Relaxed structures from a DFT study of the aqueous equilibrium [Ru(C3H3O4)(H2O)4]²⁺ ⇌ [Ru(C3H2O4)(H2O)4]⁺ + H⁺; ligand, in any protonation state: malonate

They can include metastable forms and fragments. Learned potentials proposed many of the starting structures.

A dissolved species (3 C, 13 H, 9 O and 1 Ru atoms, charge +2, doublet), relaxed in B3LYP-D4 in a continuum of water:
26
pbc="F F F"
Ru 0.501 -1.153 0.423
O -2.39 3.447 -1.548
C -1.542 2.487 -1.215
O -1.451 1.444 -1.847
C -0.722 2.847 0.006
C 0.327 1.787 0.258
O -0.146 0.698 0.787
O 1.504 1.953 -0.081
H -0.26 3.831 -0.156
H -1.413 2.925 0.861
O 0.982 -3.119 -0.011
O 1.503 -1.223 2.203
O -0.489 -1.045 -1.368
O 2.254 -0.506 -0.48
O -1.191 -1.852 1.436
H 2.449 -0.991 2.192
H -0.805 -0.125 -1.591
H 2.222 0.492 -0.406
H 0.784 -3.787 0.67
H -1.796 -1.143 1.72
H 1.885 -3.295 -0.33
H -1.737 -2.482 0.934
H 2.302 -0.716 -1.429
H 1.401 -2.027 2.743
H -1.265 -1.629 -1.434
H -2.905 3.183 -2.336

A dissolved species (3 C, 11 H, 8 O and 1 Ru atoms, charge +2, doublet), relaxed in B3LYP-D4 in a continuum of water:
23
pbc="F F F"
Ru 0.751 0.188 0.195
O -0.802 -1.067 0.676
C -1.96 -0.914 0.252
O -2.917 -1.706 0.647
C -2.368 0.12 -0.75
C -1.751 1.513 -0.614
O -0.478 1.631 -0.335
O -2.444 2.498 -0.831
H -3.459 0.206 -0.774
H -2.044 -0.271 -1.733
O 2.349 1.492 -0.182
O 2.099 -1.266 0.784
O 0.795 -0.519 -1.715
O 0.716 0.897 2.111
H 3.033 -1.158 0.531
H 1.652 -0.497 -2.178
H 3.146 1.062 -0.54
H 1.555 1.245 2.463
H 0.33 0.315 2.79
H 1.859 -2.196 0.625
H 2.128 2.202 -0.811
H 0.391 -1.389 -1.882
H -2.58 -2.385 1.268

A dissolved species (3 C, 13 H, 9 O and 1 Ru atoms, charge +2, doublet), relaxed in B3LYP-D4 in a continuum of water:
26
pbc="F F F"
Ru -0.5 0.818 -0.866
O 2.274 -1.128 1.209
C 1.711 -2.031 1.812
O 2.369 -3.061 2.32
C 0.223 -2.112 2.076
C -0.458 -0.861 1.565
O -0.601 -0.832 0.277
O -0.767 0.059 2.333
H 0.063 -2.24 3.156
H -0.161 -3.007 1.56
O 1.508 0.83 -0.496
O -0.228 2.439 -2.147
O -0.824 2.087 0.727
O -0.21 -0.468 -2.477
O -2.513 0.792 -1.2
H 3.324 -2.979 2.13
H 2.072 0.723 -1.282
H 1.803 0.149 0.172
H -0.55 2.327 -3.06
H -0.571 3.295 -1.834
H -0.871 1.484 1.53
H -0.103 2.722 0.882
H -0.809 -1.236 -2.497
H -0.26 -0.06 -3.36
H -3.088 1.129 -0.489
H -2.834 1.163 -2.041

A dissolved species (3 C, 13 H, 9 O and 1 Ru atoms, charge +2, doublet), relaxed in B3LYP-D4 in a continuum of water:
26
pbc="F F F"
Ru 0.443 -0.683 -1.001
O -1.087 3.119 3.087
C -0.961 2.178 2.166
O -1.074 2.411 0.97
C -0.673 0.819 2.769
C -0.693 -0.238 1.687
O 0.378 -0.262 0.955
O -1.69 -0.949 1.505
H -1.423 0.61 3.544
H 0.317 0.87 3.249
O 2.36 0.139 -0.993
O -0.377 1.162 -1.33
O -1.441 -1.534 -1.004
O 1.242 -2.53 -0.64
O 0.586 -0.948 -3.056
H -1.266 3.983 2.665
H 2.924 -0.175 -0.263
H 2.875 0.006 -1.809
H 0.206 1.787 -1.796
H -0.685 1.62 -0.498
H -1.752 -1.459 -0.052
H -2.085 -1.052 -1.553
H 1.905 -2.859 -1.273
H 0.621 -3.258 -0.458
H -0.096 -1.509 -3.466
H 1.445 -1.249 -3.402

A dissolved species (3 C, 11 H, 8 O and 1 Ru atoms, charge +2, doublet), relaxed in B3LYP-D4 in a continuum of water:
23
pbc="F F F"
Ru 0.442 -0.381 1.101
O 1.136 -0.194 -0.838
C 0.025 -0.628 -1.285
O -0.771 -1.083 -0.394
C -0.414 -0.417 -2.693
C -1.159 0.908 -2.757
O -1.335 1.648 -1.802
O -1.6 1.173 -3.973
H 0.45 -0.374 -3.373
H -1.089 -1.222 -3.02
O 1.348 -2.19 1.307
O -0.441 1.43 0.835
O -0.622 -0.756 2.858
O 1.893 0.46 2.339
H -2.073 2.029 -3.984
H 1.908 -2.334 2.091
H 1.816 -2.552 0.532
H -1.021 1.77 1.539
H -0.862 1.597 -0.048
H -1.523 -0.386 2.866
H -0.213 -0.495 3.703
H 1.57 0.961 3.11
H 2.533 1.037 1.885

A dissolved species (3 C, 11 H, 8 O and 1 Ru atoms, charge +2, doublet), relaxed in B3LYP-D4 in a continuum of water:
23
pbc="F F F"
Ru 0.991 -0.701 -0.156
O -1.04 -0.783 -0.521
C -1.27 -0.187 0.582
O -0.249 -0.046 1.338
C -2.565 0.492 0.87
C -2.476 1.915 0.338
O -1.498 2.383 -0.224
O -3.587 2.596 0.553
H -3.4 -0.024 0.375
H -2.758 0.529 1.953
O 0.91 1.174 -0.935
O 1.023 -2.574 0.625
O 2.93 -0.338 0.536
O 1.928 -1.433 -1.868
H -3.503 3.505 0.2
H 1.714 1.721 -0.908
H 0.125 1.728 -0.688
H 0.175 -3.043 0.732
H 1.676 -3.206 0.274
H 3.641 -0.9 0.176
H 3.019 -0.377 1.505
H 1.401 -1.35 -2.683
H 2.813 -1.081 -2.076

A dissolved species (3 C, 11 H, 8 O and 1 Ru atoms, charge +2, doublet), relaxed in B3LYP-D4 in a continuum of water:
23
pbc="F F F"
Ru 0.512 -0.228 1.076
O 1.016 -0.096 -0.906
C -0.069 -0.679 -1.245
O -0.743 -1.162 -0.276
C -0.605 -0.596 -2.633
C -1.358 0.719 -2.762
O -1.465 1.544 -1.869
O -1.889 0.872 -3.962
H 0.212 -0.611 -3.37
H -1.293 -1.428 -2.842
O 1.578 -1.941 1.317
O -0.591 1.462 0.787
O -0.408 -0.475 2.924
O 2.03 0.816 2.054
H -2.367 1.724 -4.016
H 1.769 -2.243 2.224
H 1.314 -2.717 0.79
H -0.896 1.638 -0.14
H -0.28 2.293 1.186
H 0.001 -0.075 3.713
H -0.635 -1.392 3.16
H 2.026 0.834 3.028
H 2.141 1.74 1.763

A dissolved species (3 C, 13 H, 9 O and 1 Ru atoms, charge +2, doublet), relaxed in B3LYP-D4 in a continuum of water:
26
pbc="F F F"
Ru 1.187 -0.216 -0.651
O -0.375 -0.809 0.547
C -1.586 -0.786 0.229
O -2.015 -0.809 -0.983
C -2.598 -0.6 1.32
C -2.584 0.858 1.747
O -1.822 1.705 1.309
O -3.503 1.115 2.662
H -2.334 -1.215 2.194
H -3.61 -0.871 0.988
O 1.919 -2.131 -0.93
O 2.32 -0.055 1.1
O 0.487 1.695 -0.295
O 0.068 -0.386 -2.226
O 2.83 0.411 -1.8
H 1.788 -2.744 -0.185
H 2.583 0.714 -2.692
H 3.266 0.158 1.022
H 0.368 2.252 -1.083
H 0.493 -0.796 -2.998
H 2.861 -2.182 -1.172
H 3.332 1.146 -1.406
H -0.355 1.735 0.224
H 1.96 0.489 1.823
H -1.211 -0.733 -1.664
H -3.469 2.058 2.92

A dissolved species (3 C, 13 H, 9 O and 1 Ru atoms, charge +2, doublet), relaxed in B3LYP-D4 in a continuum of water:
26
pbc="F F F"
Ru 0.794 -0.556 0.857
O -0.025 1.068 0.024
C -1.304 1.256 -0.09
O -2.151 0.835 0.709
C -1.709 1.988 -1.349
C -1.591 1.075 -2.551
O -1.982 1.668 -3.668
O -1.193 -0.081 -2.526
H -1.054 2.857 -1.521
H -2.746 2.347 -1.283
O 2.388 -0.217 -0.43
O -0.164 -1.662 -0.582
O -0.8 -0.865 2.11
O 1.71 -2.264 1.597
O 1.751 0.587 2.282
H -1.902 1.052 -4.424
H 2.171 -0.261 -1.379
H 3.167 -0.787 -0.297
H -0.871 -2.243 -0.251
H -0.559 -1.108 -1.312
H -0.633 -0.678 3.05
H -1.505 -0.224 1.781
H 1.138 -2.887 2.08
H 2.508 -2.132 2.14
H 2.064 0.11 3.072
H 2.499 1.122 1.961

A dissolved species (3 C, 11 H, 8 O and 1 Ru atoms, charge +2, doublet), relaxed in B3LYP-D4 in a continuum of water:
23
pbc="F F F"
Ru 0.708 0.34 -0.167
O -0.846 1.506 0.148
C -2.082 1.125 0.35
O -2.992 1.942 0.414
C -2.382 -0.354 0.592
C -1.68 -1.347 -0.278
O -0.49 -1.264 -0.626
O -2.403 -2.371 -0.638
H -3.464 -0.52 0.55
H -2.052 -0.575 1.625
O 0.676 0.886 -2.135
O 0.747 -0.204 1.798
O 2.382 -0.815 -0.539
O 1.955 1.987 0.193
H -1.879 -3.009 -1.165
H 1.462 1.353 -2.474
H 0.439 0.199 -2.783
H 0.487 -1.119 2.01
H 1.557 -0.002 2.301
H 3.246 -0.489 -0.23
H 2.333 -1.763 -0.32
H 1.514 2.709 0.676
H 2.763 1.785 0.698

A dissolved species (3 C, 13 H, 9 O and 1 Ru atoms, charge +2, doublet), relaxed in B3LYP-D4 in a continuum of water:
26
pbc="F F F"
Ru -0.837 0.11 1.055
O 0.334 -1.03 -0.082
C 0.178 -1.186 -1.365
O -0.906 -1.143 -1.956
C 1.483 -1.36 -2.109
C 2.289 -0.078 -2.103
O 3.405 -0.192 -2.806
O 1.977 0.96 -1.537
H 2.096 -2.139 -1.626
H 1.308 -1.662 -3.151
O 0.809 0.155 2.353
O -1.527 -1.51 2.085
O -2.493 -0.031 -0.197
O -1.927 1.368 2.281
O -0.113 1.7 0.001
H -1.042 -1.773 2.888
H 0.685 1.472 -0.556
H -2.129 -0.456 -1.026
H 1.019 1.036 2.711
H -1.436 1.917 2.918
H -0.76 2.12 -0.595
H 1.626 -0.157 1.923
H -2.868 0.828 -0.458
H -2.48 -1.541 2.288
H -2.591 1.942 1.858
H 3.9 0.651 -2.793

A dissolved species (3 C, 13 H, 9 O and 1 Ru atoms, charge +2, doublet), relaxed in B3LYP-D4 in a continuum of water:
26
pbc="F F F"
Ru -0.832 0.128 1.057
O 0.376 -1.025 -0.046
C 0.228 -1.281 -1.31
O -0.863 -1.359 -1.89
C 1.531 -1.404 -2.067
C 2.122 -0.031 -2.309
O 3.222 -0.084 -3.044
O 1.66 1.022 -1.894
H 2.265 -1.989 -1.491
H 1.381 -1.898 -3.038
O 0.679 0.218 2.489
O -1.543 -1.523 2.048
O -2.393 -0.03 -0.28
O -1.977 1.373 2.263
O -0.105 1.745 0.032
H -1.797 -1.401 2.981
H 0.361 2.4 0.581
H -2.028 -0.585 -1.034
H 1.026 1.11 2.668
H -1.569 1.669 3.097
H 0.512 1.503 -0.714
H 1.453 -0.339 2.288
H -2.671 0.823 -0.658
H -2.261 -2.02 1.615
H -2.355 2.164 1.838
H 3.58 0.815 -3.183

A dissolved species with 12 outer waters (3 C, 37 H, 21 O and 1 Ru atoms, charge +2, doublet), relaxed in B3LYP-D4 in a continuum of water:
62
pbc="F F F"
Ru 0.847 0.215 0.877
O -2.898 4.314 -0.397
C -1.787 3.626 -0.366
O -1.546 2.691 -1.134
C -0.821 4.104 0.698
C 0.337 3.14 0.846
O -0.015 1.98 1.307
O 1.484 3.456 0.504
H -0.465 5.106 0.419
H -1.37 4.189 1.648
O 1.592 -1.642 0.393
O 1.601 0.029 2.748
O 0.039 0.447 -1.038
O 2.654 1.117 0.358
O -0.955 -0.72 1.454
H 2.6 -0.122 2.773
H -0.448 1.307 -1.12
H 2.45 2.088 0.324
H 1.331 -2.401 0.987
H -1.722 -0.079 1.583
H 2.595 -1.678 0.313
H -1.244 -1.287 0.697
H 3.06 0.844 -0.509
H 1.152 -0.71 3.258
H -0.643 -0.28 -1.171
H -3.576 3.955 -1.076
O 0.103 -1.893 3.789
H -0.562 -1.571 3.147
H 0.472 -2.677 3.328
O -1.486 -1.697 -1.037
H -0.88 -2.323 -1.488
H -2.362 -1.748 -1.481
O 1.043 -3.756 1.935
H 1.829 -4.312 2.063
H 0.365 -4.352 1.578
O 0.796 -2.877 -2.053
H 1.086 -3.796 -2.154
H 1.179 -2.567 -1.206
O -3.985 -1.563 -2.177
H -4.687 -2.143 -1.841
H -4.058 -1.608 -3.144
O -3.057 0.856 1.657
H -3.423 0.858 0.738
H -3.754 0.471 2.21
O 4.211 -1.62 0.176
H 4.66 -2.453 -0.033
H 4.285 -1.047 -0.627
O 1.645 -0.464 -3.223
H 1.434 -1.4 -3.017
H 1.072 0.024 -2.597
O -4.763 3.348 -1.904
H -4.632 3.434 -2.862
H -4.606 2.394 -1.701
O 4.183 -0.409 2.685
H 4.495 -1.035 3.356
H 4.309 -0.865 1.821
O 3.854 0.151 -1.83
H 4.48 0.69 -2.337
H 3.115 -0.099 -2.45
O -3.803 0.956 -0.999
H -2.931 1.317 -1.25
H -3.882 0.085 -1.449

A dissolved species with 12 outer waters (3 C, 35 H, 20 O and 1 Ru atoms, charge +2, doublet), relaxed in B3LYP-D4 in a continuum of water:
59
pbc="F F F"
Ru -0.086 1.274 -0.308
O -1.628 -0.052 -0.116
C -2.829 0.219 -0.296
O -3.731 -0.698 -0.128
C -3.336 1.549 -0.767
C -2.608 2.829 -0.349
O -1.311 2.859 -0.293
O -3.283 3.839 -0.145
H -4.399 1.641 -0.521
H -3.267 1.508 -1.872
O 1.553 2.601 -0.437
O 1.199 -0.326 -0.334
O -0.256 1.148 -2.344
O 0.016 1.389 1.698
H 2.099 -0.103 0.027
H 0.413 1.696 -2.826
H 2.365 2.139 -0.111
H 0.708 1.986 2.122
H -0.066 0.522 2.212
H 0.853 -1.169 0.073
H 1.73 2.837 -1.38
H -0.214 0.2 -2.68
H -3.287 -1.615 0.03
O -0.226 -0.878 2.952
H -1.188 -0.944 3.17
H -0.075 -1.538 2.233
O -2.504 -2.955 0.037
H -2.399 -3.145 -0.941
H -2.972 -3.715 0.418
O -0.083 -1.386 -2.998
H 0.279 -1.547 -3.909
H 0.625 -1.637 -2.383
O 0.122 -2.503 0.78
H -0.804 -2.727 0.515
H 0.604 -3.342 0.831
O 1.649 2.885 -3.157
H 1.378 3.71 -3.589
H 2.442 2.591 -3.634
O 3.59 0.913 3.214
H 3.057 0.241 3.722
H 4.432 1.008 3.683
O 1.787 2.928 2.87
H 2.133 3.582 2.243
H 2.534 2.301 3.034
O 1.988 -0.788 4.56
H 2.322 -1.692 4.659
H 1.154 -0.876 4.035
O 3.421 0.833 0.514
H 3.567 0.825 1.495
H 4.281 0.654 0.105
O -2.157 -3.163 -2.586
H -1.406 -2.544 -2.761
H -1.862 -4.023 -2.922
O 0.767 -1.789 -5.538
H 0.907 -2.726 -5.754
H 1.611 -1.361 -5.753
O -2.935 -0.902 3.343
H -3.347 -0.897 2.464
H -3.325 -1.667 3.794
